Relaxed structures: I4/m Ti5Te4(110) on Imma Zn2SnO4(010) [spinel (110)]

4 cells of Ti5Te4(110) on 2 of Zn2SnO4(010), with [1-13] along [001]; the film is strained by +1.6% and −5.0% in the plane and +1.4% along its normal. The learned potential PET-MAD placed the film on the substrate, for up to three pairs of terminations. DFT then relaxed up to 6 Å on each side of the interface, with the rest of the substrate held and the rest of the film rigid, and the same atoms of each slab alone.

The interface (128 O, 32 Sn, 32 Te, 40 Ti and 64 Zn atoms), relaxed in r2SCAN+rVV10:
296
Lattice="0 8.6596 0 -11.9688 0 0 0 0 51.84" pbc="T T F"
O -10.431 4.571 6.812
O -7.521 4.571 6.811
O -4.446 4.571 6.812
O -1.537 4.571 6.811
O -10.515 8.418 6.811
O -7.44 8.416 6.812
O -4.531 8.418 6.811
O -1.456 8.416 6.812
Zn -10.473 6.496 7.049
Zn -7.479 6.494 7.047
Zn -4.488 6.496 7.049
Zn -1.495 6.494 7.047
Zn -8.977 0.754 7.242
Zn -2.993 0.754 7.242
Zn -11.968 3.574 7.242
Zn -5.983 3.574 7.242
Sn -5.984 0.033 8.202
Sn 0 0.033 8.202
Sn -8.975 4.294 8.202
Sn -2.99 4.294 8.202
O -5.986 2.065 8.388
O -0.001 2.065 8.388
O -8.978 2.263 8.389
O -2.993 2.263 8.389
O -8.976 6.356 8.361
O -2.991 6.356 8.361
O -5.984 6.633 8.361
O 0.001 6.633 8.361
O -10.578 0.06 9.849
O -7.376 0.06 9.848
O -4.593 0.06 9.849
O -1.391 0.06 9.848
O -10.368 4.268 9.849
O -7.584 4.269 9.85
O -4.384 4.268 9.849
O -1.6 4.269 9.85
Zn -10.473 2.165 9.902
Zn -7.481 2.165 9.903
Zn -4.488 2.165 9.902
Zn -1.496 2.165 9.903
Zn -5.984 5.482 9.936
Zn 0 5.482 9.936
Zn -8.976 7.506 9.935
Zn -2.992 7.506 9.935
O -5.986 2.042 11.328
O -0.002 2.042 11.328
O -8.978 2.287 11.329
O -2.993 2.287 11.329
Sn -5.984 0 11.408
Sn 0 0 11.408
Sn -8.977 4.33 11.408
Sn -2.992 4.33 11.408
O -8.977 6.368 11.514
O -2.992 6.368 11.514
O -5.984 6.622 11.514
O 0 6.622 11.514
Zn -8.977 1.222 12.967
Zn -2.992 1.222 12.967
Zn -5.984 3.108 12.967
Zn 0 3.108 12.967
O -10.376 4.335 12.967
O -7.577 4.335 12.967
O -4.391 4.335 12.967
O -1.593 4.335 12.967
Zn -10.473 6.495 12.967
Zn -7.481 6.495 12.967
Zn -4.488 6.495 12.967
Zn -1.496 6.495 12.967
O -10.57 8.654 12.967
O -7.384 8.654 12.967
O -4.585 8.654 12.967
O -1.399 8.654 12.967
O -8.977 6.368 14.421
O -2.992 6.368 14.421
O -5.984 6.622 14.421
O 0 6.622 14.421
Sn -5.984 0 14.526
Sn 0 0 14.526
Sn -8.977 4.33 14.526
Sn -2.992 4.33 14.526
O -5.984 2.038 14.632
O 0 2.038 14.632
O -8.977 2.292 14.632
O -2.992 2.292 14.632
O -10.57 0.006 16.085
O -7.384 0.006 16.085
O -4.585 0.006 16.085
O -1.399 0.006 16.085
Zn -10.473 2.165 16.085
Zn -7.481 2.165 16.085
Zn -4.488 2.165 16.085
Zn -1.496 2.165 16.085
O -10.376 4.324 16.085
O -7.577 4.324 16.085
O -4.391 4.324 16.085
O -1.593 4.324 16.085
Zn -5.984 5.552 16.085
Zn 0 5.552 16.085
Zn -8.977 7.438 16.085
Zn -2.992 7.438 16.085
O -5.984 2.038 17.539
O 0 2.038 17.539
O -8.977 2.292 17.539
O -2.992 2.292 17.539
Sn -5.984 0 17.644
Sn 0 0 17.644
Sn -8.977 4.33 17.644
Sn -2.992 4.33 17.644
O -8.977 6.368 17.75
O -2.992 6.368 17.75
O -5.984 6.622 17.75
O 0 6.622 17.75
Zn -8.977 1.222 19.203
Zn -2.992 1.222 19.203
Zn -5.984 3.108 19.203
Zn 0 3.108 19.203
O -10.376 4.335 19.203
O -7.577 4.335 19.203
O -4.391 4.335 19.203
O -1.593 4.335 19.203
Zn -10.473 6.495 19.203
Zn -7.481 6.495 19.203
Zn -4.488 6.495 19.203
Zn -1.496 6.495 19.203
O -10.57 8.654 19.203
O -7.384 8.654 19.203
O -4.585 8.654 19.203
O -1.399 8.654 19.203
O -8.977 6.368 20.657
O -2.992 6.368 20.657
O -5.984 6.622 20.657
O 0 6.622 20.657
Sn -5.984 0 20.762
Sn 0 0 20.762
Sn -8.977 4.33 20.762
Sn -2.992 4.33 20.762
O -5.984 2.038 20.868
O 0 2.038 20.868
O -8.977 2.292 20.868
O -2.992 2.292 20.868
O -10.57 0.006 22.321
O -7.384 0.006 22.321
O -4.585 0.006 22.321
O -1.399 0.006 22.321
Zn -10.473 2.165 22.321
Zn -7.481 2.165 22.321
Zn -4.488 2.165 22.321
Zn -1.496 2.165 22.321
O -10.376 4.324 22.321
O -7.577 4.324 22.321
O -4.391 4.324 22.321
O -1.593 4.324 22.321
Zn -5.984 5.552 22.321
Zn 0 5.552 22.321
Zn -8.977 7.438 22.321
Zn -2.992 7.438 22.321
O -5.984 2.038 23.775
O 0 2.038 23.775
O -8.977 2.292 23.775
O -2.992 2.292 23.775
Sn -5.984 0 23.88
Sn 0 0 23.88
Sn -8.977 4.33 23.88
Sn -2.992 4.33 23.88
O -8.977 6.368 23.986
O -2.992 6.368 23.986
O -5.984 6.622 23.986
O 0 6.622 23.986
O -7.378 0.013 25.43
Zn -8.997 1.212 25.423
Zn -2.987 1.204 25.4
Zn -5.962 3.118 25.421
Zn -0.034 3.105 25.44
O -10.408 4.326 25.401
O -7.59 4.303 25.427
O -1.601 4.348 25.444
Zn -10.49 6.507 25.422
Zn -7.46 6.471 25.399
Zn -4.479 6.482 25.416
O -4.577 8.637 25.434
O -1.391 8.641 25.448
O -10.601 0.007 25.464
O -4.378 4.348 25.455
Zn -1.473 6.488 25.451
O -8.957 6.366 26.774
O -5.973 6.615 26.843
O -2.976 6.364 26.879
O -3.058 2.268 27.043
Sn -9.036 4.327 26.96
Sn -2.974 4.312 27.031
O -11.935 6.628 26.957
Sn -5.974 8.657 26.988
Sn -0.024 0.009 27.066
O -5.9 2.047 27.086
O -9.044 2.276 27.108
O -0.111 2.079 27.152
Zn -8.967 7.726 28.14
Zn -3.006 7.714 28.245
Zn -7.46 2.18 28.357
O -7.601 4.227 28.414
Zn -5.951 5.366 28.358
O -7.391 0.125 28.452
O -10.542 0.252 28.496
Zn -1.649 1.978 28.502
Zn -10.617 2.326 28.522
O -10.338 4.344 28.512
O -1.568 4.272 28.539
Zn -4.466 2.1 28.609
O -4.286 4.412 28.633
Zn -11.957 5.441 28.557
O -4.7 8.566 28.619
O -1.403 8.648 28.559
O -9.588 6.8 29.749
O -2.966 2.272 29.901
O -6.021 2.455 29.922
O -6.807 6.198 29.928
Sn -8.63 5.069 30.092
Sn -2.846 4.24 30.232
Sn -6.12 8.055 30.233
Sn -11.079 8.068 30.435
O -11.024 2.566 30.528
O -0.445 6.09 30.517
O -8.481 1.758 30.84
O -4.341 7.294 31.085
Ti -6.718 1.869 31.362
Ti -9.74 2.844 31.611
Ti -1.05 5.675 32.169
Ti -4.029 7.633 32.778
Te -4.327 1.708 32.908
Te -10.337 5.816 32.942
Te -1.389 8.274 32.896
Te -7.236 3.95 33.062
Te -0.777 3.151 33.653
Te -6.707 7.492 33.749
Te -9.78 0.957 33.794
Te -3.702 5.196 33.785
Ti -2.446 1.261 34.921
Ti -8.417 5.597 34.919
Ti -11.475 7.641 34.853
Ti -5.376 3.342 34.958
Ti -5.269 0.615 35.397
Ti -8.313 2.779 35.381
Ti -11.285 4.888 35.39
Ti -2.26 7.065 35.376
Ti -11.194 2.175 35.795
Ti -2.085 4.279 35.8
Ti -5.075 6.5 35.812
Ti -8.103 8.643 35.8
Te -0.825 0.303 36.943
Te -9.822 6.823 36.943
Te -3.795 2.478 37.008
Te -6.808 4.655 36.951
Ti -6.497 2.048 37.651
Ti -9.489 4.213 37.651
Ti -0.513 6.378 37.651
Ti -3.505 8.543 37.651
Te -9.228 1.522 37.81
Te -0.251 3.686 37.81
Te -3.244 5.851 37.81
Te -6.236 8.016 37.81
Te -2.805 0.771 40.18
Te -5.798 2.936 40.18
Te -8.79 5.101 40.18
Te -11.782 7.266 40.18
Ti -5.54 0.243 40.339
Ti -8.532 2.408 40.339
Ti -11.524 4.573 40.339
Ti -2.547 6.738 40.339
Te -11.225 1.953 41.008
Te -2.248 4.118 41.008
Te -5.241 6.283 41.008
Te -8.233 8.448 41.008
Ti -0.956 0.151 42.207
Ti -3.948 2.316 42.207
Ti -6.94 4.481 42.207
Ti -9.932 6.646 42.207
Ti -6.776 1.672 42.582
Ti -9.768 3.837 42.582
Ti -0.792 6.001 42.582
Ti -3.784 8.166 42.582
Ti -9.606 1.021 43.074
Ti -0.63 3.186 43.074
Ti -3.622 5.351 43.074
Ti -6.614 7.516 43.074
Te -2.329 1.407 44.289
Te -5.321 3.572 44.289
Te -8.313 5.737 44.289
Te -11.306 7.901 44.289
Ti -5.034 0.912 44.588
Ti -8.026 3.077 44.588
Ti -11.018 5.242 44.588
Ti -2.042 7.406 44.588
Te -7.711 0.447 45.102
Te -10.703 2.612 45.102
Te -1.726 4.777 45.102
Te -4.718 6.942 45.102

The strained slab of I4/m Ti5Te4(110) alone (32 Te and 40 Ti atoms), relaxed in r2SCAN+rVV10:
72
Lattice="0 8.6596 0 -11.9688 0 0 0 0 25.6" pbc="T T F"
Te -4.392 1.815 6.707
Te -7.385 3.979 6.707
Te -10.376 6.144 6.707
Te -1.4 8.309 6.707
Ti -7.067 1.351 7.247
Ti -10.061 3.517 7.247
Ti -1.083 5.681 7.247
Ti -4.077 7.846 7.247
Te -9.767 0.869 7.498
Te -0.79 3.033 7.498
Te -3.782 5.199 7.498
Te -6.775 7.363 7.498
Ti -2.462 1.275 8.714
Ti -5.455 3.441 8.713
Ti -8.447 5.605 8.714
Ti -11.439 7.771 8.713
Ti -5.325 0.588 9.217
Ti -8.317 2.753 9.218
Ti -11.309 4.918 9.217
Ti -2.333 7.083 9.218
Ti -11.159 2.102 9.582
Ti -2.183 4.267 9.582
Ti -5.175 6.432 9.583
Ti -8.168 8.597 9.582
Te -0.877 0.31 10.774
Te -3.87 2.475 10.774
Te -6.862 4.64 10.774
Te -9.854 6.805 10.774
Ti -6.553 2.029 11.455
Ti -9.546 4.194 11.455
Ti -0.569 6.359 11.455
Ti -3.561 8.524 11.455
Te -9.284 1.503 11.614
Te -0.308 3.667 11.614
Te -3.3 5.832 11.614
Te -6.292 7.997 11.614
Te -2.862 0.752 13.984
Te -5.854 2.917 13.984
Te -8.846 5.082 13.984
Te -11.838 7.247 13.984
Ti -5.596 0.224 14.142
Ti -8.588 2.389 14.142
Ti -11.58 4.554 14.142
Ti -2.603 6.719 14.142
Te -11.281 1.934 14.812
Te -2.305 4.099 14.812
Te -5.297 6.264 14.812
Te -8.289 8.429 14.812
Ti -1.012 0.132 16.011
Ti -4.004 2.297 16.011
Ti -6.996 4.462 16.011
Ti -9.989 6.627 16.011
Ti -6.832 1.653 16.386
Ti -9.825 3.818 16.386
Ti -0.848 5.982 16.386
Ti -3.84 8.147 16.386
Ti -9.662 1.002 16.878
Ti -0.686 3.167 16.878
Ti -3.678 5.332 16.878
Ti -6.67 7.497 16.878
Te -2.385 1.388 18.093
Te -5.378 3.553 18.093
Te -8.37 5.718 18.093
Te -11.362 7.883 18.093
Ti -5.09 0.893 18.392
Ti -8.082 3.058 18.392
Ti -11.074 5.223 18.392
Ti -2.098 7.388 18.392
Te -7.767 0.428 18.905
Te -10.759 2.593 18.905
Te -1.782 4.758 18.905
Te -4.775 6.923 18.905
